Relaxed structures: P63/mmc BaNiO3(10-10) on Fm-3m CaO(100)

3 cells of BaNiO3(10-10) on 7 of CaO(100), with [1-21-3] along [01-3]; the film is strained by +3.5% and −3.2% in the plane and −0.2% along its normal. The learned potential PET-MAD placed the film on the substrate, for up to three pairs of terminations. DFT then relaxed up to 6 Å on each side of the interface, with the rest of the substrate held and the rest of the film rigid, and the same atoms of each slab alone.

The interface (30 Ba, 56 Ca, 30 Ni and 146 O atoms), relaxed in r2SCAN+rVV10:
262
Lattice="3.3892 6.7783 0 -10.1675 3.3892 0 0 0 56" pbc="T T F"
Ca -1.694 1.692 7.206
O -6.779 3.386 7.237
O -3.39 3.386 7.237
O -0.001 3.386 7.237
Ca -8.472 5.081 7.206
Ca -5.083 5.081 7.206
Ca -1.694 5.081 7.206
Ca 1.696 5.081 7.206
O -6.779 6.775 7.237
O -3.39 6.775 7.237
O -0.001 6.775 7.237
O 3.389 6.775 7.237
Ca -5.083 8.47 7.206
Ca -1.694 8.47 7.206
O -5.085 1.694 9.582
O -1.695 1.694 9.582
Ca -6.778 3.388 9.572
Ca -3.389 3.388 9.572
Ca 0.001 3.388 9.572
O -8.474 5.084 9.582
O -5.085 5.084 9.582
O -1.695 5.084 9.582
O 1.694 5.084 9.582
Ca -6.778 6.777 9.572
Ca -3.389 6.777 9.572
Ca 0.001 6.777 9.572
Ca 3.39 6.777 9.572
O -5.085 8.473 9.582
O 0 0 11.964
Ca -5.084 1.695 11.964
Ca -1.695 1.695 11.964
O -6.778 3.389 11.964
O -3.389 3.389 11.964
O 0 3.389 11.964
Ca -8.473 5.084 11.964
Ca -5.084 5.084 11.964
Ca -1.695 5.084 11.964
Ca 1.695 5.084 11.964
O -6.778 6.778 11.964
O -3.389 6.778 11.964
O 0 6.778 11.964
Ca -5.084 8.473 11.964
Ca 0 0 14.36
O -5.084 1.695 14.36
O -1.695 1.695 14.36
Ca -6.778 3.389 14.36
Ca -3.389 3.389 14.36
Ca 0 3.389 14.36
O -8.473 5.084 14.36
O -5.084 5.084 14.36
O -1.695 5.084 14.36
O 1.695 5.084 14.36
Ca -6.778 6.778 14.36
Ca -3.389 6.778 14.36
Ca 0 6.778 14.36
O -5.084 8.473 14.36
O 0 0 16.757
Ca -5.084 1.695 16.757
Ca -1.695 1.695 16.757
O -6.778 3.389 16.757
O -3.389 3.389 16.757
O 0 3.389 16.757
Ca -8.473 5.084 16.757
Ca -5.084 5.084 16.757
Ca -1.695 5.084 16.757
Ca 1.695 5.084 16.757
O -6.778 6.778 16.757
O -3.389 6.778 16.757
O 0 6.778 16.757
Ca -5.084 8.473 16.757
Ca 0 0 19.153
O -5.084 1.695 19.153
O -1.695 1.695 19.153
Ca -6.778 3.389 19.153
Ca -3.389 3.389 19.153
Ca 0 3.389 19.153
O -8.473 5.084 19.153
O -5.084 5.084 19.153
O -1.695 5.084 19.153
O 1.695 5.084 19.153
Ca -6.778 6.778 19.153
Ca -3.389 6.778 19.153
Ca 0 6.778 19.153
O -5.084 8.473 19.153
Ca -5.079 5.084 21.449
O -3.408 3.363 21.518
O 0.002 3.393 21.527
Ca -8.513 5.073 21.511
Ca -1.652 5.101 21.53
O -6.761 6.803 21.518
O 0.002 6.779 21.547
Ca -1.716 1.639 21.594
O -6.787 3.391 21.551
Ca 1.706 5.145 21.595
O -3.38 6.774 21.562
O 3.385 6.779 21.579
Ca -1.7 8.42 21.581
Ca -5.077 8.514 21.581
Ca -3.501 3.407 23.747
O -5.083 5.079 23.712
Ca -6.671 6.74 23.749
Ca 0.013 3.392 23.781
O -1.671 5 23.848
O -8.491 5.154 23.808
Ca -6.817 3.544 23.883
Ca -3.358 6.621 23.926
O -1.75 1.785 24.005
O 1.75 5.008 24.023
O -5.029 8.469 24.038
O -1.759 8.48 24.048
Ca 0.018 0.073 24.318
Ca -0.022 6.724 24.441
O 1.766 6.864 26.438
Ba -2.125 2.915 26.516
O -7.239 4.594 26.452
O -2.796 5.747 26.452
Ba -7.89 7.442 26.535
Ba -3.34 8.544 26.498
O -0.188 5.06 27.139
O -0.769 7.503 27.099
O -5.874 9.614 27.117
O 0.322 1.904 27.161
O -4.692 3.929 27.216
O -5.333 6.406 27.216
Ni -0.496 0.381 27.875
Ni -8.409 4.322 27.856
Ni -6.134 4.874 27.893
Ni -3.895 5.461 27.896
Ni -1.623 6.021 27.852
Ni 0.632 6.575 27.87
O -1.944 1.304 28.62
O -6.991 3.367 28.612
O -2.437 4.537 28.628
O 2.073 5.653 28.625
O -7.586 5.802 28.631
O -3.038 6.971 28.615
O -9.541 4.042 29.326
O -0.493 6.302 29.317
O -5.014 5.167 29.381
Ba -4.463 2.344 29.544
Ba 0.067 3.475 29.572
Ba -5.572 7.995 29.55
Ba -7.263 4.606 31.117
Ba -2.772 5.731 31.118
Ba 1.761 6.866 31.127
O -2.194 2.91 31.305
O -7.842 7.429 31.305
O -3.323 8.559 31.305
O 0.367 2.249 32.038
O -4.752 3.571 32.036
O -0.234 4.701 32.036
O -5.281 6.768 32.038
O -0.762 7.897 32.038
O -5.882 9.22 32.036
Ni -5.582 2.063 32.757
Ni -3.322 2.627 32.758
Ni -1.064 3.193 32.757
Ni 1.196 3.757 32.758
Ni -6.712 7.712 32.757
Ni -4.452 8.276 32.758
O -1.892 1.684 33.479
O -7.012 3.007 33.477
O -2.493 4.136 33.477
O 2.026 5.266 33.477
O -7.541 6.203 33.479
O -3.022 7.333 33.479
O -4.452 2.347 34.209
O 0.066 3.476 34.209
O -5.582 7.995 34.209
Ba -9.537 4.04 34.375
Ba -5.018 5.17 34.375
Ba -0.499 6.3 34.375
Ba -2.193 2.91 35.992
Ba -7.842 7.429 35.992
Ba -3.323 8.559 35.992
O -7.278 4.605 36.157
O -2.759 5.735 36.157
O 1.76 6.865 36.157
O 0.331 1.877 36.888
O -4.717 3.943 36.889
O -0.198 5.073 36.889
O -5.317 6.396 36.888
O -0.798 7.525 36.888
O -5.846 9.592 36.889
Ni -0.499 0.369 37.608
Ni -8.406 4.322 37.609
Ni -6.147 4.888 37.608
Ni -3.887 5.452 37.609
Ni -1.628 6.017 37.608
Ni 0.632 6.582 37.609
O -1.928 1.312 38.329
O -6.976 3.379 38.33
O -2.457 4.509 38.33
O 2.062 5.638 38.33
O -7.577 5.831 38.329
O -3.058 6.961 38.329
O -9.536 4.041 39.06
O -5.017 5.171 39.06
O -0.499 6.301 39.06
Ba -4.453 2.345 39.226
Ba 0.066 3.475 39.226
Ba -5.583 7.994 39.226
Ba -7.277 4.604 40.843
Ba -2.758 5.734 40.843
Ba 1.761 6.864 40.843
O -2.194 2.91 41.008
O -7.842 7.429 41.008
O -3.323 8.559 41.008
O 0.367 2.249 41.74
O -4.752 3.571 41.739
O -0.234 4.701 41.739
O -5.281 6.768 41.74
O -0.762 7.897 41.74
O -5.882 9.22 41.739
Ni -5.582 2.063 42.459
Ni -3.322 2.627 42.46
Ni -1.064 3.193 42.459
Ni 1.196 3.757 42.46
Ni -6.712 7.712 42.459
Ni -4.452 8.276 42.46
O -1.892 1.684 43.181
O -7.012 3.007 43.18
O -2.493 4.136 43.18
O 2.026 5.266 43.18
O -7.541 6.203 43.181
O -3.022 7.333 43.181
O -4.452 2.347 43.912
O 0.066 3.476 43.912
O -5.582 7.995 43.912
Ba -9.537 4.04 44.078
Ba -5.018 5.17 44.078
Ba -0.499 6.3 44.078
Ba -2.197 2.908 45.661
Ba -7.846 7.427 45.661
Ba -3.327 8.556 45.661
O -7.275 4.607 45.884
O -2.756 5.737 45.884
O 1.762 6.867 45.884
O 0.327 1.889 46.64
O -4.709 3.934 46.643
O -0.19 5.064 46.643
O -5.322 6.408 46.64
O -0.803 7.537 46.64
O -5.839 9.583 46.643
Ni -0.504 0.372 47.37
Ni -8.399 4.325 47.37
Ni -6.153 4.891 47.37
Ni -3.88 5.454 47.37
Ni -1.634 6.02 47.37
Ni 0.639 6.584 47.37
O -1.937 1.34 48.052
O -6.966 3.354 48.054
O -2.447 4.483 48.054
O 2.072 5.613 48.054
O -7.586 5.859 48.052
O -3.067 6.989 48.052
Ba -4.456 2.35 48.754
Ba 0.063 3.48 48.754
O -9.537 4.043 48.789
O -5.018 5.173 48.789
O -0.499 6.303 48.789
Ba -5.585 7.999 48.754

The strained slab of P63/mmc BaNiO3(10-10) alone (30 Ba, 30 Ni and 90 O atoms), relaxed in r2SCAN+rVV10:
150
Lattice="3.3892 6.7783 0 -10.1675 3.3892 0 0 0 35.84" pbc="T T F"
Ba -2.199 2.909 6.8
O -7.281 4.603 6.76
O -2.762 5.732 6.76
O 1.757 6.862 6.76
Ba -7.848 7.428 6.8
Ba -3.329 8.558 6.8
O 0.318 1.895 7.486
O -4.712 3.92 7.485
O -0.193 5.05 7.485
O -5.331 6.414 7.486
O -0.812 7.544 7.486
O -5.842 9.569 7.485
Ni -0.496 0.365 8.174
Ni -8.417 4.321 8.174
Ni -6.145 4.885 8.174
Ni -3.898 5.45 8.174
Ni -1.626 6.014 8.174
Ni 0.621 6.58 8.174
O -1.938 1.315 8.903
O -6.975 3.371 8.903
O -2.456 4.5 8.903
O 2.063 5.63 8.903
O -7.587 5.834 8.903
O -3.068 6.964 8.903
O -9.54 4.038 9.653
O -5.021 5.167 9.653
O -0.502 6.297 9.653
Ba -4.456 2.342 9.872
Ba 0.063 3.472 9.872
Ba -5.586 7.991 9.872
Ba -7.28 4.602 11.425
Ba -2.761 5.732 11.425
Ba 1.758 6.861 11.425
O -2.194 2.908 11.624
O -7.842 7.427 11.624
O -3.323 8.557 11.624
O 0.367 2.247 12.356
O -4.752 3.569 12.355
O -0.233 4.699 12.355
O -5.281 6.766 12.356
O -0.762 7.895 12.356
O -5.882 9.218 12.355
Ni -5.582 2.061 13.075
Ni -3.322 2.625 13.076
Ni -1.063 3.191 13.075
Ni 1.197 3.755 13.076
Ni -6.712 7.71 13.075
Ni -4.452 8.274 13.076
O -1.892 1.682 13.797
O -7.011 3.005 13.796
O -2.493 4.134 13.796
O 2.026 5.264 13.796
O -7.541 6.201 13.797
O -3.022 7.331 13.797
O -4.452 2.345 14.527
O 0.067 3.474 14.527
O -5.582 7.993 14.527
Ba -9.536 4.038 14.693
Ba -5.018 5.168 14.693
Ba -0.499 6.297 14.693
Ba -2.193 2.908 16.31
Ba -7.841 7.427 16.31
Ba -3.323 8.556 16.31
O -7.277 4.603 16.475
O -2.758 5.733 16.475
O 1.76 6.862 16.475
O 0.331 1.875 17.206
O -4.716 3.941 17.207
O -0.197 5.071 17.207
O -5.317 6.394 17.206
O -0.798 7.523 17.206
O -5.846 9.59 17.207
Ni -0.499 0.366 17.926
Ni -8.406 4.32 17.927
Ni -6.147 4.885 17.926
Ni -3.887 5.45 17.927
Ni -1.628 6.015 17.926
Ni 0.632 6.579 17.927
O -1.928 1.31 18.647
O -6.976 3.377 18.648
O -2.457 4.507 18.648
O 2.062 5.636 18.648
O -7.576 5.829 18.647
O -3.058 6.959 18.647
O -9.536 4.039 19.378
O -5.017 5.169 19.378
O -0.498 6.299 19.378
Ba -4.453 2.343 19.545
Ba 0.066 3.473 19.545
Ba -5.582 7.992 19.545
Ba -7.277 4.602 21.161
Ba -2.758 5.732 21.161
Ba 1.761 6.862 21.161
O -2.194 2.908 21.326
O -7.842 7.427 21.326
O -3.323 8.557 21.326
O 0.367 2.247 22.058
O -4.752 3.569 22.057
O -0.233 4.699 22.057
O -5.281 6.766 22.058
O -0.762 7.895 22.058
O -5.882 9.218 22.057
Ni -5.582 2.061 22.778
Ni -3.322 2.625 22.778
Ni -1.063 3.191 22.778
Ni 1.197 3.755 22.778
Ni -6.712 7.71 22.778
Ni -4.452 8.274 22.778
O -1.892 1.682 23.499
O -7.011 3.005 23.498
O -2.493 4.134 23.498
O 2.026 5.264 23.498
O -7.541 6.201 23.499
O -3.022 7.331 23.499
O -4.452 2.345 24.23
O 0.067 3.474 24.23
O -5.582 7.993 24.23
Ba -9.536 4.038 24.396
Ba -5.018 5.168 24.396
Ba -0.499 6.297 24.396
Ba -2.197 2.906 25.979
Ba -7.845 7.425 25.979
Ba -3.326 8.554 25.979
O -7.275 4.605 26.202
O -2.756 5.735 26.202
O 1.763 6.864 26.202
O 0.327 1.887 26.958
O -4.709 3.932 26.961
O -0.19 5.062 26.961
O -5.321 6.406 26.958
O -0.802 7.535 26.958
O -5.838 9.581 26.961
Ni -0.504 0.37 27.688
Ni -8.399 4.322 27.688
Ni -6.152 4.889 27.688
Ni -3.88 5.452 27.688
Ni -1.634 6.018 27.688
Ni 0.639 6.582 27.688
O -1.937 1.338 28.37
O -6.966 3.352 28.372
O -2.447 4.481 28.372
O 2.072 5.611 28.372
O -7.586 5.857 28.37
O -3.067 6.987 28.37
Ba -4.455 2.348 29.072
Ba 0.064 3.478 29.072
O -9.537 4.041 29.108
O -5.018 5.171 29.108
O -0.499 6.301 29.108
Ba -5.585 7.997 29.072
